Relaxed structures from a DFT study of these cases:
- the reaction O-H* + HfCp(NMe2)3 → O-Hf(C5H5)(NMe2)2* + HNMe2 (HfCp(NMe2)3 = (cyclopentadienyl)tris(dimethylamido)hafnium) at a full inhibitor layer of ethanol (bound by EtOH + OH* → C2H5O* + H2O; 5.9 per nm²), less one molecule per cell, on amorphous HfO2 with 6.7 OH per nm²
- (cyclopentadienyl)tris(dimethylamido)hafnium adsorbed on a full inhibitor layer of ethanol (bound by EtOH + OH* → C2H5O* + H2O; 5.9 per nm²), less one molecule per cell, on amorphous HfO2 with 6.7 OH per nm²
- the reaction [C2H5O]* + HfCp(NMe2)3 → NMe2* + [C2H5O]Hf(C5H5)(NMe2)2 (HfCp(NMe2)3 = (cyclopentadienyl)tris(dimethylamido)hafnium) at a full inhibitor layer of ethanol (bound by EtOH + OH* → C2H5O* + H2O; 5.9 per nm²), less one molecule per cell, on amorphous HfO2 with 6.7 OH per nm²
- the reaction [C2H5O]* + HfCp(NMe2)3 → NMe2* + [C2H5O]Hf(C5H5)(NMe2)2 (HfCp(NMe2)3 = (cyclopentadienyl)tris(dimethylamido)hafnium) at a full inhibitor layer of ethanol (bound by EtOH + OH* → C2H5O* + H2O; 5.9 per nm²) on amorphous HfO2 with 6.7 OH per nm²
- the reaction O-H* + HfCp(NMe2)3 → O-Hf(C5H5)(NMe2)2* + HNMe2 (HfCp(NMe2)3 = (cyclopentadienyl)tris(dimethylamido)hafnium) at a full inhibitor layer of ethanol (bound by EtOH + OH* → C2H5O* + H2O; 5.9 per nm²) on amorphous HfO2 with 6.7 OH per nm²
- (cyclopentadienyl)tris(dimethylamido)hafnium adsorbed on a full inhibitor layer of ethanol (bound by EtOH + OH* → C2H5O* + H2O; 5.9 per nm²) on amorphous HfO2 with 6.7 OH per nm²

They can include metastable forms and reference structures, such as a clean host or a free molecule. Learned potentials proposed many of the starting structures, and made any amorphous part.

A slab (C25H65Hf29N3O63), relaxed in r2SCAN+rVV10 with the first 49 atoms held:
185
Lattice="11.0452 0 0 -0.3012 10.8186 0 0 0 32.5" pbc="T T F"
H 3.936 6.808 6
O 4.147 7.473 6.655
H 0.503 1.544 7.021
H 2.618 3.776 7.005
O 1.034 0.885 7.479
O 1.971 3.436 7.627
H 6.892 8.544 7.691
O 1.544 9.102 7.87
O 9.528 8.735 8.066
Hf 3.057 7.979 8.209
H 4.377 10.627 8.22
O 2.018 6.307 8.3
O 4.565 9.685 8.312
O 6.901 8.257 8.61
Hf -0.088 9.996 8.559
O 10.165 4.413 8.75
Hf 2.333 1.742 8.914
O 4.261 1.958 8.916
Hf 1.026 4.792 8.981
H 6.879 6.044 8.958
O 9.872 0.572 9.287
O 6.962 5.309 9.578
O 7.571 2.533 9.751
Hf 8.725 8.243 9.782
O 1.72 0.124 9.932
Hf 5.617 9.168 10.042
O 1.548 3.061 10.13
Hf 8.717 4.309 10.109
O 3.958 7.954 10.117
Hf 5.618 2.347 10.356
O 9.403 6.454 10.389
O 10.53 9.066 10.431
O 5.564 0.263 10.567
Hf 8.797 1.012 10.78
O 7.66 9.826 10.836
O 0.983 5.385 10.872
O 5.046 4.194 10.951
O 6.887 7.56 10.973
O 9.74 2.813 11.216
Hf 6.206 5.764 11.69
O 1.466 8.172 11.661
Hf 0.733 10.249 11.7
Hf -0.152 6.857 11.828
Hf 0.517 3.438 11.92
O 7.726 4.499 11.956
O 4.279 2.079 12.061
O 6.846 1.814 12.203
Hf 3.387 7.977 12.179
O 5.192 9.052 12.168
O 9.963 0.185 12.264
O 4.171 6.122 12.348
O 0.994 1.492 12.355
Hf 5.168 0.299 12.64
O 10.275 5.037 12.573
O 2.783 10.197 12.558
Hf 4.035 3.961 12.817
O 9.4 8.113 12.82
Hf 7.372 8.661 12.768
O 2.065 4.007 13.152
O 6.769 6.86 13.461
O 6.718 10.446 13.492
Hf 7.463 3.152 13.584
O 5.795 4.318 13.624
O 0.438 9.915 13.731
O 0.42 6.863 13.878
Hf 10.772 1.069 13.992
O -0.063 3.158 14.207
O 3.021 8.12 14.242
O 8.846 1.756 14.313
O 4.481 0.022 14.549
Hf 10.26 5.15 14.549
O 8.305 4.708 14.833
Hf 10.157 8.617 14.754
Hf 2.247 10.092 14.752
O 3.845 2.788 14.862
H 5.653 5.079 14.945
O 7.883 8.712 14.941
O 6.497 1.872 14.97
O 1.534 1.231 15.084
Hf 1.864 3.343 15.12
O 3.218 5.212 15.13
Hf 7.869 0.163 15.155
Hf 1.931 6.799 15.338
Hf 7.527 6.611 15.413
O 9.586 10.52 15.391
O 9.558 6.831 15.569
O 0.767 5.055 15.796
Hf 4.828 1.45 15.946
O 5.78 5.512 15.859
O 0.989 8.626 15.852
O 3.044 10.813 16.705
O 6.51 0.12 16.76
H 7.821 2.959 17.036
Hf 4.169 4.878 16.957
O 2.489 3.499 17.172
O 2.924 6.645 17.203
H 6.622 8.958 17.223
O 5.138 2.961 17.398
H 10.756 3.718 17.429
O 7.484 6.917 17.386
H 4.961 9.477 17.492
H 1.827 1.052 17.593
C 6.007 9.78 17.591
H 3.015 8.619 17.73
C 2.438 0.174 17.799
H 7.382 4.498 17.784
H 9.053 8.214 17.774
H 1.46 10.132 17.834
H 0.227 2.074 17.867
C 7.473 3.426 17.961
H 9.928 5.895 18.043
C 0.253 3.124 18.164
C 2.938 7.648 18.223
C 1.67 3.638 18.342
C 8.435 7.44 18.27
C 6.157 2.833 18.405
H 0.807 7.731 18.442
H 6.282 1.772 18.618
H 1.625 4.699 18.614
H 8.229 3.269 18.735
O 4.815 5.383 18.714
C 9.346 6.366 18.838
H 3.832 7.504 18.831
C 6.346 10.057 19.039
C 3.163 0.339 19.116
H 3.831 1.208 19.088
H 10.768 3.213 19.115
C 1.69 7.599 19.07
H 7.919 7.943 19.098
H 7.385 10.382 19.143
H 2.166 3.101 19.159
H 5.793 3.32 19.312
H 8.759 5.6 19.347
H 3.456 10.274 19.36
H 5.697 10.813 19.481
H 9.648 0.964 19.573
H 1.608 6.648 19.601
H 10.043 6.797 19.562
H 6.227 9.143 19.625
H 5.684 6.97 19.672
C 5.495 5.897 19.816
H 1.706 8.406 19.807
H 2.438 0.495 19.92
H 6.485 5.423 19.887
H 9.766 9.165 19.926
C 10.257 0.52 20.347
C 10.188 9.957 20.525
H 7.74 1.685 20.555
C 4.716 5.663 21.098
H 3.746 6.164 21.054
H 4.542 4.594 21.245
C 10.984 1.221 21.341
H 7.605 7.318 21.252
H 6.256 2.049 21.435
H 7.588 3.215 21.44
C 7.354 2.138 21.469
H -0.038 2.293 21.475
C 0.01 9.799 21.629
H 5.705 8.728 21.804
H 5.267 6.046 21.96
H 9.193 7.669 21.953
H 0.371 8.862 22.03
C 0.619 0.268 22.134
C 8.119 7.731 22.134
N 7.705 9.091 22.409
N 7.895 1.493 22.645
Hf 8.896 10.735 22.616
C 6.274 9.136 22.654
H 5.942 10.161 22.824
H 1.259 0.479 22.977
H 7.885 7.065 22.98
H 6.001 8.535 23.536
C 7.349 2.107 23.841
H 6.252 2.021 23.866
H 7.584 3.182 23.883
H 10.607 1.647 24.553
N 9.334 10.597 24.597
H 7.746 1.631 24.736
H 8.442 8.752 25.02
C 10.428 0.809 25.234
C 9.05 9.513 25.511
H 0.362 0.433 25.57
H 9.972 9.034 25.876
H 9.916 1.217 26.119
H 8.503 9.87 26.397

A slab (C25H65Hf29N3O63), relaxed in r2SCAN+rVV10 with the first 49 atoms held:
185
Lattice="11.0452 0 0 -0.3012 10.8186 0 0 0 32.5" pbc="T T F"
H 3.936 6.808 6
O 4.147 7.473 6.655
H 0.503 1.544 7.021
H 2.618 3.776 7.005
O 1.034 0.885 7.479
O 1.971 3.436 7.627
H 6.892 8.544 7.691
O 1.544 9.102 7.87
O 9.528 8.735 8.066
Hf 3.057 7.979 8.209
H 4.377 10.627 8.22
O 2.018 6.307 8.3
O 4.565 9.685 8.312
O 6.901 8.257 8.61
Hf -0.088 9.996 8.559
O 10.165 4.413 8.75
Hf 2.333 1.742 8.914
O 4.261 1.958 8.916
Hf 1.026 4.792 8.981
H 6.879 6.044 8.958
O 9.872 0.572 9.287
O 6.962 5.309 9.578
O 7.571 2.533 9.751
Hf 8.725 8.243 9.782
O 1.72 0.124 9.932
Hf 5.617 9.168 10.042
O 1.548 3.061 10.13
Hf 8.717 4.309 10.109
O 3.958 7.954 10.117
Hf 5.618 2.347 10.356
O 9.403 6.454 10.389
O 10.53 9.066 10.431
O 5.564 0.263 10.567
Hf 8.797 1.012 10.78
O 7.66 9.826 10.836
O 0.983 5.385 10.872
O 5.046 4.194 10.951
O 6.887 7.56 10.973
O 9.74 2.813 11.216
Hf 6.206 5.764 11.69
O 1.466 8.172 11.661
Hf 0.733 10.249 11.7
Hf -0.152 6.857 11.828
Hf 0.517 3.438 11.92
O 7.726 4.499 11.956
O 4.279 2.079 12.061
O 6.846 1.814 12.203
Hf 3.387 7.977 12.179
O 5.192 9.052 12.168
O 9.963 0.186 12.266
O 4.171 6.12 12.349
O 0.993 1.492 12.354
Hf 5.177 0.303 12.642
O 10.276 5.037 12.575
O 2.782 10.195 12.558
Hf 4.034 3.962 12.812
O 9.399 8.112 12.817
Hf 7.371 8.658 12.766
O 2.067 3.997 13.155
O 6.764 6.861 13.465
O 6.723 10.445 13.482
Hf 7.462 3.15 13.587
O 5.791 4.313 13.623
O 0.438 9.913 13.729
O 0.414 6.866 13.882
Hf 10.777 1.072 13.992
O -0.063 3.16 14.211
O 3.015 8.116 14.241
O 8.85 1.759 14.315
O 4.482 0.014 14.546
Hf 10.253 5.151 14.553
Hf 2.249 10.088 14.748
O 8.298 4.708 14.841
Hf 10.156 8.614 14.751
O 6.481 1.854 14.936
O 3.844 2.792 14.904
H 5.652 5.067 14.944
O 7.885 8.719 14.94
Hf 7.885 0.155 15.145
O 1.539 1.23 15.081
Hf 1.861 3.347 15.129
O 3.206 5.213 15.13
Hf 1.924 6.803 15.346
Hf 7.516 6.617 15.423
O 9.596 10.52 15.389
O 9.546 6.832 15.571
O 0.756 5.06 15.803
Hf 4.837 1.432 15.947
O 5.775 5.496 15.86
O 0.985 8.628 15.855
O 3.054 10.8 16.704
O 6.571 0.154 16.77
Hf 4.16 4.869 16.952
H 7.777 2.834 17.157
O 2.45 3.522 17.193
O 2.94 6.659 17.202
O 5.093 2.937 17.415
H 10.714 3.48 17.353
O 7.456 6.926 17.392
H 1.783 1.011 17.518
H 3.118 8.637 17.713
H 6.433 9.101 17.661
C 2.43 0.174 17.778
H 7.326 4.404 17.831
H 9.086 8.122 17.833
H 9.809 5.723 17.931
H 1.493 10.104 17.851
C 6.407 10.16 17.944
H 0.31 2.013 18.118
C 7.403 3.338 18.052
H 8.557 10.346 18.102
C 0.233 3.096 18.205
C 3.01 7.671 18.213
C 1.588 3.769 18.313
C 8.443 7.351 18.292
H 1.433 4.85 18.405
C 6.061 2.783 18.462
H 0.881 7.815 18.492
H 5.519 10.311 18.567
H 6.137 1.72 18.696
O 4.812 5.372 18.709
C 7.663 10.547 18.701
C 9.32 6.21 18.777
H 3.909 7.497 18.803
H 8.132 3.202 18.855
H 7.96 0.789 18.958
H 3.757 1.339 19.023
C 3.134 0.441 19.089
H 10.7 3.319 19.105
C 1.779 7.659 19.094
H 2.11 3.422 19.214
H 7.956 7.828 19.155
H 8.732 5.468 19.319
H 5.682 3.286 19.355
H 10.098 6.579 19.449
H 3.464 10.417 19.383
H 1.687 6.709 19.626
H 7.744 9.981 19.631
H 5.729 6.909 19.704
C 5.499 5.841 19.826
H 1.842 8.46 19.837
H 2.401 0.605 19.884
H 10.396 0.813 19.865
H 6.469 5.327 19.9
H 5.754 0.669 20.576
H 5.035 9.037 20.749
H 9.893 8.4 20.825
C 10.692 0.579 20.898
H -0.274 10.377 20.908
H 8.879 2.571 20.98
H 0.483 1.252 21.147
C 4.694 5.609 21.093
H 3.77 6.19 21.078
H 4.431 4.552 21.181
H 7.506 7.361 21.394
C 6.005 0.672 21.645
N 9.598 0.755 21.829
H 6.739 1.465 21.806
C 9.476 8.293 21.814
C 5.217 9.178 21.828
C 9.279 2.171 21.926
H 5.269 5.891 21.978
C 8.214 7.742 22.116
N 6.206 10.198 22.081
H 5.09 0.951 22.192
H 10.178 2.76 22.165
H 5.522 8.219 22.243
H 4.248 9.445 22.278
H 8.544 2.357 22.711
Hf 8.11 10.213 22.827
C 10.086 8.686 23.031
H 0.008 9.156 23.134
C 8.034 7.797 23.518
H 7.161 7.468 24.064
C 9.196 8.374 24.087
N 8.072 0.459 24.533
H 6 0.206 24.678
H 10.118 0.909 24.711
H 9.366 8.556 25.138
C 6.832 0.6 25.264
C 9.191 0.991 25.285
H 6.623 1.657 25.491
H 9.043 2.056 25.521
H 6.856 0.066 26.227
H 9.335 0.465 26.242

A slab (C25H65Hf29N3O63), relaxed in r2SCAN+rVV10 with the first 49 atoms held:
185
Lattice="11.0452 0 0 -0.3012 10.8186 0 0 0 32.5" pbc="T T F"
H 3.936 6.808 6
O 4.147 7.473 6.655
H 0.503 1.544 7.021
H 2.618 3.776 7.005
O 1.034 0.885 7.479
O 1.971 3.436 7.627
H 6.892 8.544 7.691
O 1.544 9.102 7.87
O 9.528 8.735 8.066
Hf 3.057 7.979 8.209
H 4.377 10.627 8.22
O 2.018 6.307 8.3
O 4.565 9.685 8.312
O 6.901 8.257 8.61
Hf -0.088 9.996 8.559
O 10.165 4.413 8.75
Hf 2.333 1.742 8.914
O 4.261 1.958 8.916
Hf 1.026 4.792 8.981
H 6.879 6.044 8.958
O 9.872 0.572 9.287
O 6.962 5.309 9.578
O 7.571 2.533 9.751
Hf 8.725 8.243 9.782
O 1.72 0.124 9.932
Hf 5.617 9.168 10.042
O 1.548 3.061 10.13
Hf 8.717 4.309 10.109
O 3.958 7.954 10.117
Hf 5.618 2.347 10.356
O 9.403 6.454 10.389
O 10.53 9.066 10.431
O 5.564 0.263 10.567
Hf 8.797 1.012 10.78
O 7.66 9.826 10.836
O 0.983 5.385 10.872
O 5.046 4.194 10.951
O 6.887 7.56 10.973
O 9.74 2.813 11.216
Hf 6.206 5.764 11.69
O 1.466 8.172 11.661
Hf 0.733 10.249 11.7
Hf -0.152 6.857 11.828
Hf 0.517 3.438 11.92
O 7.726 4.499 11.956
O 4.279 2.079 12.061
O 6.846 1.814 12.203
Hf 3.387 7.977 12.179
O 5.192 9.052 12.168
O 9.962 0.185 12.265
O 4.172 6.12 12.348
O 0.992 1.493 12.353
Hf 5.17 0.299 12.641
O 10.275 5.036 12.574
O 2.783 10.198 12.557
Hf 4.034 3.962 12.814
O 9.4 8.112 12.82
Hf 7.373 8.659 12.767
O 2.065 4.002 13.156
O 6.77 6.858 13.459
O 6.721 10.445 13.49
Hf 7.462 3.152 13.586
O 5.792 4.313 13.625
O 0.436 9.915 13.729
O 0.423 6.861 13.878
Hf 10.771 1.07 13.992
O -0.064 3.158 14.212
O 3.023 8.12 14.24
O 8.845 1.757 14.316
O 4.483 0.021 14.549
Hf 10.262 5.148 14.552
Hf 2.247 10.093 14.748
O 8.306 4.709 14.831
Hf 10.157 8.618 14.754
O 3.842 2.788 14.884
H 5.656 5.078 14.941
O 7.883 8.71 14.941
O 6.495 1.868 14.969
O 1.537 1.232 15.072
Hf 1.865 3.346 15.127
O 3.218 5.215 15.127
Hf 7.869 0.162 15.155
Hf 1.932 6.802 15.337
Hf 7.529 6.612 15.412
O 9.586 10.52 15.39
O 9.559 6.831 15.567
O 0.766 5.053 15.803
O 0.988 8.626 15.849
O 5.783 5.512 15.854
Hf 4.83 1.443 15.952
O 3.032 10.813 16.7
O 6.513 0.116 16.762
H 7.821 2.96 17.037
Hf 4.174 4.878 16.952
O 2.476 3.518 17.194
O 2.941 6.659 17.195
H 6.637 8.957 17.229
H 10.796 3.276 17.322
O 5.141 2.963 17.392
O 7.485 6.916 17.386
H 1.719 0.988 17.475
H 4.962 9.453 17.45
C 6 9.768 17.583
H 3.031 8.633 17.727
C 2.388 0.177 17.762
H 7.374 4.499 17.783
H 9.064 8.203 17.768
H 1.475 10.09 17.842
C 7.471 3.427 17.961
H 9.911 5.864 18.01
C 2.97 7.66 18.218
C 0.286 3.093 18.258
C 1.604 3.838 18.292
H 1.398 4.912 18.268
C 8.446 7.431 18.265
H 0.408 2.021 18.398
C 6.155 2.83 18.402
H 0.843 7.727 18.485
H 6.282 1.767 18.612
H 8.226 3.274 18.737
O 4.812 5.38 18.714
C 9.356 6.347 18.818
H 3.878 7.518 18.806
H 3.672 1.39 19.007
C 6.292 10.042 19.042
C 3.063 0.483 19.08
H 10.696 3.468 19.065
C 1.742 7.604 19.094
H 7.938 7.933 19.101
H 2.143 3.61 19.221
H 7.323 10.376 19.181
H 5.789 3.311 19.311
H 8.769 5.591 19.343
H 3.402 10.474 19.398
H 10.076 6.769 19.524
H 5.622 10.792 19.466
H 9.548 0.88 19.556
H 1.68 6.654 19.631
H 6.163 9.123 19.619
H 5.686 6.939 19.714
C 5.495 5.862 19.826
H 1.769 8.415 19.826
H 2.307 0.643 19.855
H 6.486 5.384 19.881
H 9.812 9.112 19.928
C 10.172 0.476 20.34
C 10.181 9.93 20.527
H 7.831 1.836 20.566
C 4.721 5.593 21.104
H 3.755 6.104 21.082
H 4.539 4.522 21.218
H 7.685 7.173 21.225
C 10.846 1.224 21.338
H 6.252 2.027 21.329
C 7.336 2.142 21.487
H 10.804 2.296 21.464
H 7.523 3.22 21.635
C -0.001 9.828 21.642
H 5.745 8.538 21.831
H 9.277 7.578 21.887
H 5.279 5.944 21.976
C 0.527 0.316 22.143
C 8.207 7.592 22.099
H 0.41 8.916 22.052
N 7.748 8.929 22.408
N 7.786 1.355 22.614
Hf 8.842 10.638 22.61
C 6.323 8.92 22.688
H 8.024 6.904 22.941
H 5.964 9.926 22.913
H 1.143 0.569 22.993
H 6.089 8.271 23.547
H 5.991 1.644 23.699
C 7.08 1.776 23.812
H 7.251 2.843 24.025
H 10.354 1.658 24.554
N 9.252 10.53 24.599
H 7.404 1.196 24.677
H 8.521 8.615 25.011
C 10.231 0.816 25.244
C 9.045 9.429 25.512
H 0.185 0.534 25.613
H 9.997 9.036 25.905
H 9.657 1.188 26.108
H 8.445 9.74 26.382

A slab (C14H42Hf28O63), relaxed in r2SCAN+rVV10 with the first 49 atoms held:
147
Lattice="11.0452 0 0 -0.3012 10.8186 0 0 0 30" pbc="T T F"
H 3.936 6.808 6
O 4.147 7.473 6.655
H 0.503 1.544 7.021
H 2.618 3.776 7.005
O 1.034 0.885 7.479
O 1.971 3.436 7.627
H 6.892 8.544 7.691
O 1.544 9.102 7.87
O 9.528 8.735 8.066
Hf 3.057 7.979 8.209
H 4.377 10.627 8.22
O 2.018 6.307 8.3
O 4.565 9.685 8.312
O 6.901 8.257 8.61
Hf -0.088 9.996 8.559
O 10.165 4.413 8.75
Hf 2.333 1.742 8.914
O 4.261 1.958 8.916
Hf 1.026 4.792 8.981
H 6.879 6.044 8.958
O 9.872 0.572 9.287
O 6.962 5.309 9.578
O 7.571 2.533 9.751
Hf 8.725 8.243 9.782
O 1.72 0.124 9.932
Hf 5.617 9.168 10.042
O 1.548 3.061 10.13
Hf 8.717 4.309 10.109
O 3.958 7.954 10.117
Hf 5.618 2.347 10.356
O 9.403 6.454 10.389
O 10.53 9.066 10.431
O 5.564 0.263 10.567
Hf 8.797 1.012 10.78
O 7.66 9.826 10.836
O 0.983 5.385 10.872
O 5.046 4.194 10.951
O 6.887 7.56 10.973
O 9.74 2.813 11.216
Hf 6.206 5.764 11.69
O 1.466 8.172 11.661
Hf 0.733 10.249 11.7
Hf -0.152 6.857 11.828
Hf 0.517 3.438 11.92
O 7.726 4.499 11.956
O 4.279 2.079 12.061
O 6.846 1.814 12.203
Hf 3.387 7.977 12.179
O 5.192 9.052 12.168
O 9.965 0.184 12.263
O 4.171 6.122 12.35
O 0.997 1.491 12.355
Hf 5.166 0.299 12.641
O 10.273 5.037 12.571
O 2.785 10.198 12.559
Hf 4.036 3.962 12.814
O 9.402 8.115 12.819
Hf 7.371 8.662 12.768
O 2.067 4.005 13.153
O 6.77 6.86 13.46
O 6.715 10.446 13.495
Hf 7.463 3.152 13.584
O 5.794 4.316 13.621
O 0.44 9.917 13.731
O 0.421 6.858 13.876
Hf 10.77 1.07 13.991
O -0.065 3.155 14.195
O 3.021 8.123 14.243
O 8.844 1.752 14.311
Hf 10.256 5.143 14.548
O 4.478 0.032 14.553
O 8.302 4.706 14.833
Hf 10.156 8.617 14.752
Hf 2.246 10.094 14.754
O 3.847 2.794 14.877
H 5.648 5.088 14.942
O 7.883 8.713 14.939
O 6.499 1.875 14.976
O 1.529 1.236 15.092
Hf 1.867 3.342 15.119
O 3.223 5.221 15.127
Hf 7.869 0.161 15.158
Hf 1.928 6.795 15.328
Hf 7.528 6.613 15.414
O 9.586 10.519 15.389
O 9.56 6.829 15.564
O 0.763 5.037 15.789
O 0.99 8.626 15.85
O 5.778 5.519 15.854
Hf 4.834 1.456 15.954
O 3.337 0.004 16.707
O 6.512 0.123 16.768
Hf 4.168 4.891 16.961
H 7.799 2.92 17.065
O 2.479 3.536 17.192
O 2.893 6.632 17.207
H 6.647 8.972 17.261
O 5.123 2.969 17.415
O 7.494 6.926 17.382
H 4.986 9.48 17.539
C 6.029 9.796 17.622
H 1.88 1.101 17.673
H 2.927 8.603 17.741
C 2.445 0.176 17.812
H 7.389 4.479 17.785
H 9.079 8.192 17.799
H 1.421 10.171 17.803
C 7.462 3.409 17.981
H 0.957 4.642 18.044
H 9.909 5.847 18.035
H 0.73 2.894 18.076
C 1.474 3.692 18.206
C 2.868 7.628 18.229
C 8.449 7.421 18.279
C 6.134 2.848 18.433
H 0.735 7.684 18.413
H 6.244 1.791 18.67
O 4.861 5.447 18.684
H 8.214 3.248 18.759
C 9.338 6.324 18.836
H 3.756 7.503 18.85
C 3.204 0.211 19.122
H 3.918 1.04 19.131
C 1.607 7.533 19.052
H 7.938 7.917 19.115
C 6.384 10.106 19.061
H 7.415 10.458 19.142
H 5.774 3.363 19.327
H 8.736 5.563 19.333
H 3.453 10.103 19.29
H 6.024 0.037 19.494
H 1.527 6.555 19.532
H 5.762 7.111 19.454
C 2.064 3.639 19.596
H 10.037 6.735 19.566
H 2.791 4.441 19.736
C 5.571 6.062 19.714
H 6.287 9.201 19.665
H 2.567 2.691 19.783
H 6.559 5.589 19.803
H 1.6 8.3 19.831
H 2.514 0.353 19.957
H 1.27 3.763 20.337
C 4.835 5.967 21.038
H 3.859 6.453 20.98
H 4.677 4.923 21.317
H 5.413 6.449 21.83

A slab (C14H42Hf28O63), relaxed in r2SCAN+rVV10 with the first 49 atoms held:
147
Lattice="11.0452 0 0 -0.3012 10.8186 0 0 0 30" pbc="T T F"
H 3.936 6.808 6
O 4.147 7.473 6.655
H 0.503 1.544 7.021
H 2.618 3.776 7.005
O 1.034 0.885 7.479
O 1.971 3.436 7.627
H 6.892 8.544 7.691
O 1.544 9.102 7.87
O 9.528 8.735 8.066
Hf 3.057 7.979 8.209
H 4.377 10.627 8.22
O 2.018 6.307 8.3
O 4.565 9.685 8.312
O 6.901 8.257 8.61
Hf -0.088 9.996 8.559
O 10.165 4.413 8.75
Hf 2.333 1.742 8.914
O 4.261 1.958 8.916
Hf 1.026 4.792 8.981
H 6.879 6.044 8.958
O 9.872 0.572 9.287
O 6.962 5.309 9.578
O 7.571 2.533 9.751
Hf 8.725 8.243 9.782
O 1.72 0.124 9.932
Hf 5.617 9.168 10.042
O 1.548 3.061 10.13
Hf 8.717 4.309 10.109
O 3.958 7.954 10.117
Hf 5.618 2.347 10.356
O 9.403 6.454 10.389
O 10.53 9.066 10.431
O 5.564 0.263 10.567
Hf 8.797 1.012 10.78
O 7.66 9.826 10.836
O 0.983 5.385 10.872
O 5.046 4.194 10.951
O 6.887 7.56 10.973
O 9.74 2.813 11.216
Hf 6.206 5.764 11.69
O 1.466 8.172 11.661
Hf 0.733 10.249 11.7
Hf -0.152 6.857 11.828
Hf 0.517 3.438 11.92
O 7.726 4.499 11.956
O 4.279 2.079 12.061
O 6.846 1.814 12.203
Hf 3.387 7.977 12.179
O 5.192 9.052 12.168
O 9.963 0.186 12.264
O 0.995 1.492 12.356
O 4.171 6.122 12.35
Hf 5.17 0.301 12.639
O 10.275 5.037 12.574
O 2.783 10.196 12.558
Hf 4.034 3.961 12.817
O 9.4 8.113 12.82
Hf 7.371 8.661 12.768
O 2.064 4.006 13.152
O 6.77 6.86 13.462
O 6.718 10.447 13.493
Hf 7.465 3.154 13.584
O 5.795 4.318 13.622
O 0.438 9.916 13.73
O 0.419 6.862 13.879
Hf 10.772 1.069 13.992
O -0.064 3.158 14.206
O 3.02 8.119 14.242
O 8.845 1.754 14.311
O 4.482 0.028 14.547
Hf 10.258 5.149 14.551
Hf 2.249 10.092 14.747
O 8.304 4.708 14.834
Hf 10.156 8.618 14.754
O 3.846 2.793 14.863
H 5.654 5.077 14.943
O 7.883 8.714 14.942
O 6.499 1.875 14.971
O 1.536 1.231 15.085
Hf 1.862 3.344 15.12
O 3.215 5.215 15.13
Hf 7.87 0.163 15.157
Hf 1.927 6.798 15.337
Hf 7.526 6.614 15.418
O 9.587 10.52 15.391
O 9.557 6.832 15.57
O 0.762 5.05 15.801
Hf 4.832 1.455 15.945
O 5.779 5.51 15.857
O 0.989 8.628 15.85
O 3.05 10.807 16.7
O 6.508 0.123 16.761
Hf 4.169 4.879 16.955
H 7.813 2.974 17.057
O 2.491 3.497 17.17
O 2.913 6.643 17.205
H 6.63 8.967 17.244
O 5.132 2.958 17.409
O 7.476 6.922 17.386
H 10.754 3.723 17.523
H 4.966 9.477 17.498
H 1.842 1.059 17.581
C 6.008 9.789 17.602
H 3.011 8.614 17.742
C 2.446 0.177 17.79
H 7.371 4.507 17.815
H 9.009 8.246 17.819
H 1.464 10.139 17.828
H 0.246 2.068 17.871
C 7.463 3.434 17.984
H 9.948 5.947 18.044
C 0.28 3.104 18.214
C 2.911 7.642 18.229
C 8.41 7.446 18.291
C 6.148 2.834 18.421
C 1.7 3.621 18.36
H 0.776 7.755 18.397
H 6.282 1.774 18.63
H 1.66 4.678 18.646
O 4.812 5.389 18.709
H 8.216 3.267 18.759
C 9.341 6.381 18.841
H 3.788 7.486 18.858
C 1.641 7.599 19.044
C 3.179 0.342 19.104
H 3.86 1.198 19.063
H 7.877 7.913 19.129
C 6.335 10.082 19.051
H 2.221 3.078 19.158
H 10.829 3.149 19.187
H 7.371 10.412 19.161
H 5.778 3.317 19.328
H 8.768 5.585 19.318
H 3.457 10.27 19.353
H 5.98 0.023 19.474
H 1.53 6.641 19.555
H 10.01 6.815 19.588
H 6.205 9.173 19.642
H 5.652 6.991 19.667
C 5.461 5.92 19.821
H 1.652 8.389 19.8
H 2.466 0.523 19.912
H 6.449 5.45 19.925
H 3.672 6.194 20.998
C 4.644 5.703 21.081
H 4.471 4.635 21.238
H 5.16 6.102 21.957
